Relaxed structures from a DFT study of Ni on Si's site in SiC (P63mc); 4H polytype, on the hexagonal site of Si

They can include metastable forms, forms that only their symmetry keeps from distorting, and reference structures, such as a clean host or a free molecule. Many lattices were held, and may come from another functional. Learned potentials proposed many of the starting structures, and made any amorphous part.

A supercell with the defect (80 C, 1 Ni and 79 Si atoms, net moment 2 μB), relaxed in HSE06:
160
Lattice="-6.1558 10.6622 0 7.6948 -2.6655 -10.0772 -12.3116 -5.3311 0" pbc="T T T"
Si -4.619 2.663 -10.075
Si -1.538 2.669 -10.072
Si -3.073 5.322 -10.075
Si 0.002 5.33 -10.075
C -6.157 -5.331 -8.192
C -3.077 -5.33 -8.191
C -7.695 -2.665 -8.19
C -4.617 -2.664 -8.192
C -1.535 -2.663 -8.193
C 1.54 -2.666 -8.189
C 4.617 -2.666 -8.19
C -9.234 0.001 -8.186
C -6.159 0 -8.188
C -3.077 0.002 -8.189
C 0.001 0.001 -8.188
C 3.077 0.001 -8.191
C -10.773 2.667 -8.188
C -7.698 2.665 -8.187
C -4.624 2.661 -8.177
C -1.532 2.664 -8.178
C 1.541 2.666 -8.186
C -6.154 5.331 -8.189
C -3.076 5.335 -8.18
C 0.001 5.332 -8.185
Si -4.619 -6.219 -7.561
Si -6.158 -3.555 -7.564
Si -3.075 -3.551 -7.57
Si 0.001 -3.554 -7.56
Si -7.697 -0.89 -7.558
Si -4.618 -0.886 -7.566
Si -1.539 -0.887 -7.56
Si 1.539 -0.889 -7.559
Si 4.614 -0.89 -7.563
Si -9.236 1.778 -7.557
Si -6.16 1.776 -7.554
Si -3.079 1.779 -7.557
Si 0.003 1.776 -7.554
Si 3.078 1.776 -7.558
Si -7.694 4.442 -7.564
Si -4.616 4.44 -7.558
Si -1.539 4.442 -7.556
Si 1.539 4.443 -7.557
Si -3.077 7.109 -7.556
Si -0.001 7.109 -7.557
C -7.703 -6.222 -5.674
C -9.235 -3.555 -5.662
C -6.159 -3.554 -5.67
C -3.072 -3.549 -5.679
C -10.774 -0.888 -5.661
C -7.698 -0.89 -5.662
C -4.618 -0.884 -5.672
C -1.54 -0.887 -5.664
C 1.536 -0.889 -5.664
C -12.313 1.779 -5.661
C -9.238 1.779 -5.661
C -6.161 1.775 -5.658
C -3.08 1.776 -5.66
C 0.001 1.776 -5.659
C -10.776 4.446 -5.666
C -7.693 4.443 -5.668
C -4.618 4.442 -5.66
C -1.539 4.443 -5.66
C -6.156 7.108 -5.664
C -3.079 7.108 -5.661
Si -4.613 -2.671 -5.068
Si -9.237 5.343 -5.06
Si -6.162 -5.33 -5.041
Si -7.695 -2.667 -5.041
Si -1.535 -2.663 -5.043
Si -9.235 0.002 -5.04
Si -6.157 -0.003 -5.044
Si -3.078 0 -5.041
Si 0.001 0.001 -5.039
Si 3.077 -0.001 -5.04
Si -10.775 2.672 -5.039
Si -7.699 2.669 -5.043
Si -4.619 2.665 -5.039
Si -1.539 2.666 -5.039
Si 1.54 2.666 -5.038
Si -6.155 5.333 -5.04
Si -3.078 5.331 -5.039
Si 0 5.334 -5.039
Si -4.616 7.998 -5.04
Si -1.54 8 -5.038
C -4.586 -2.625 -3.192
C -6.149 -0.007 -3.153
C -3.075 0 -3.15
C -7.695 2.674 -3.151
C -12.384 5.299 -3.178
C -9.174 5.343 -3.183
C -7.68 8.003 -3.152
C -9.249 -5.333 -3.15
C -10.773 -2.664 -3.149
C -7.7 -2.67 -3.149
C -12.31 0.001 -3.149
C -9.235 0.001 -3.149
C -0.002 0.002 -3.149
C -13.856 2.659 -3.149
C -10.778 2.671 -3.148
C -4.618 2.662 -3.148
C -1.539 2.666 -3.149
C -6.145 5.332 -3.149
C -3.076 5.328 -3.149
C -4.614 7.996 -3.149
Si -10.777 -4.441 -2.52
Si -7.705 -4.449 -2.515
Si -12.311 -1.776 -2.521
Si -9.235 -1.777 -2.519
Si -6.164 -1.805 -2.507
Si -3.055 -1.78 -2.514
Si -13.851 0.886 -2.52
Si -10.774 0.892 -2.519
Si -7.701 0.885 -2.515
Si -4.612 0.885 -2.518
Si -1.537 0.89 -2.519
Si -15.39 3.554 -2.52
Si -12.32 3.558 -2.515
Si -9.256 3.563 -2.504
Si -6.152 3.558 -2.517
Si -3.077 3.552 -2.52
Ni -10.788 6.208 -2.516
Si -7.676 6.237 -2.511
Si -4.609 6.221 -2.518
Si -6.146 8.89 -2.519
C -10.774 -4.442 -0.623
C -12.31 -1.776 -0.625
C -9.231 -1.777 -0.624
C -6.152 -1.782 -0.621
C -13.85 0.887 -0.624
C -10.771 0.891 -0.624
C -7.692 0.888 -0.624
C -4.615 0.887 -0.624
C -1.538 0.889 -0.624
C -15.39 3.554 -0.623
C -12.315 3.551 -0.62
C -9.232 3.556 -0.619
C -6.154 3.555 -0.623
C -3.078 3.553 -0.624
C -13.856 6.217 -0.62
C -7.688 6.221 -0.62
C -4.614 6.22 -0.623
C -9.229 8.884 -0.623
C -6.153 8.886 -0.622
C -10.774 6.212 -0.549
Si -10.773 -2.667 -0.004
Si -7.695 -2.671 -0.001
Si -12.312 0 -0.005
Si -9.233 0 -0.004
Si -6.154 -0.004 -0.002
Si -3.077 -0.003 -0.002
Si -0.001 0 -0.001
Si -13.853 2.664 -0.002
Si -10.776 2.668 0
Si -7.694 2.666 -0.001
Si -4.617 2.664 -0.003
Si -1.539 2.665 -0.004
Si -15.392 5.329 -0.001
Si -6.153 5.331 0.001
Si -3.078 5.33 -0.002
Si -4.616 7.996 0
